Relaxed point defects in CuAlHg2Te4 (I-4)

Each is one defect in a periodic cell, named by the atoms that it adds and removes. Nearby atoms may have rearranged, and its site needn't be the most stable one. Unless it was free, the lattice is the bulk crystal's, which may come from another functional.

One interstitial H atom (Al6Cu6HHg12Te24, charge +1), relaxed in r2SCAN+rVV10:
49
Lattice="3.1412 -9.4236 -6.1941 3.1412 9.4236 -6.1941 9.4236 -3.1412 6.1941" pbc="T T T"
Al 6.286 -3.151 -9.316
Al 6.224 3.23 -9.223
Hg 9.6 -0.212 -9.1
Te 4.66 -4.483 -7.729
Te 7.826 -1.796 -7.672
Te 4.685 1.772 -7.697
Hg 6.412 -6.165 -6.373
Cu 9.42 -3.143 -6.203
Hg 6.276 0.02 -6.14
Hg 12.541 0.005 -6.113
Hg 6.271 6.241 -6.101
H 3.586 -8.495 -5.502
Te 8.062 -4.663 -4.665
Te 4.504 -1.603 -4.688
Te 10.766 -1.601 -4.679
Te 8.068 1.608 -4.69
Te 4.491 4.647 -4.666
Te 14.298 -4.688 -4.647
Te 4.756 -7.697 -4.467
Al 9.433 -6.285 -3.116
Hg 6.285 -3.113 -3.08
Hg 12.527 -3.106 -3.065
Al 3.14 0.008 -3.132
Al 9.418 0.01 -3.1
Hg 6.316 3.138 -3.087
Hg 12.545 3.135 -3.09
Al 9.426 6.254 -3.116
Te 10.974 -11.136 -1.559
Te 7.847 -7.636 -1.501
Te 4.742 -4.88 -1.489
Te 11.008 -4.913 -1.518
Te 1.612 -1.414 -1.535
Te 7.838 -1.361 -1.511
Te 4.755 1.341 -1.54
Te 11.011 1.375 -1.513
Te 7.826 4.927 -1.514
Cu 12.308 6 -0.299
Cu 6.284 -6.278 -0.013
Cu 12.559 -6.264 -0.013
Hg 9.42 -3.145 0.008
Cu 6.298 0.007 -0.016
Cu 12.554 0.003 -0.023
Hg 9.402 3.133 -0.009
Te 11.199 -7.804 1.503
Te 7.656 -4.749 1.503
Te 4.954 -1.563 1.48
Te 11.199 -1.546 1.489
Te 7.65 1.539 1.506
Hg 9.459 0.006 3.062

One interstitial H atom (Al6Cu6HHg12Te24, charge -1), loosely relaxed in r2SCAN+rVV10:
49
Lattice="3.1412 -9.4236 -6.1941 3.1412 9.4236 -6.1941 9.4236 -3.1412 6.1941" pbc="T T T"
Al 5.936 2.649 -9.746
Al 6.336 -3.149 -9.308
Te 4.726 -4.525 -7.748
Te 7.916 -1.78 -7.707
Te 4.703 1.714 -7.593
Hg 6.449 -6.23 -6.302
Cu 3.184 -3.152 -6.233
Cu 9.517 -3.096 -6.198
Cu 3.156 3.164 -6.17
Hg 6.348 -0.033 -6.105
Cu 15.01 -2.408 -5.424
Te 4.801 -7.95 -4.789
Te 8.138 -4.653 -4.708
Te 4.57 -1.672 -4.679
Te 10.905 -1.588 -4.676
Te 8.147 1.596 -4.7
Te 4.564 4.723 -4.718
Te 14.311 -4.715 -4.627
H 14.246 -1.388 -4.445
Al 9.437 -6.332 -3.17
Hg 6.337 3.155 -3.157
Hg 6.412 -9.589 -3.145
Al 3.167 -0.091 -3.122
Al 9.479 -0.042 -3.128
Hg 6.237 -3.346 -2.991
Hg 12.555 -3.208 -2.905
Te 4.54 -5.133 -1.716
Te 7.741 -7.603 -1.63
Te 7.846 -1.426 -1.583
Te 4.817 1.33 -1.609
Te 10.961 -11.147 -1.523
Te 10.943 -4.996 -1.484
Te 1.509 -1.238 -1.454
Te 11.069 1.359 -1.55
Te 7.866 4.907 -1.525
Hg 3.18 -3.189 -0.282
Hg 9.365 -9.234 -0.055
Cu 6.2 -6.204 -0.117
Cu 6.321 -0.045 -0.055
Hg 9.398 -3.147 0.041
Hg 9.463 3.105 -0.023
Te 4.966 -1.667 1.4
Te 11.199 -7.775 1.475
Te 7.645 -4.803 1.492
Te 11.246 -1.589 1.491
Te 7.688 1.485 1.482
Hg 9.54 -6.2 3.15
Al 6.321 -3.174 3.065
Hg 9.475 -0.076 3.096
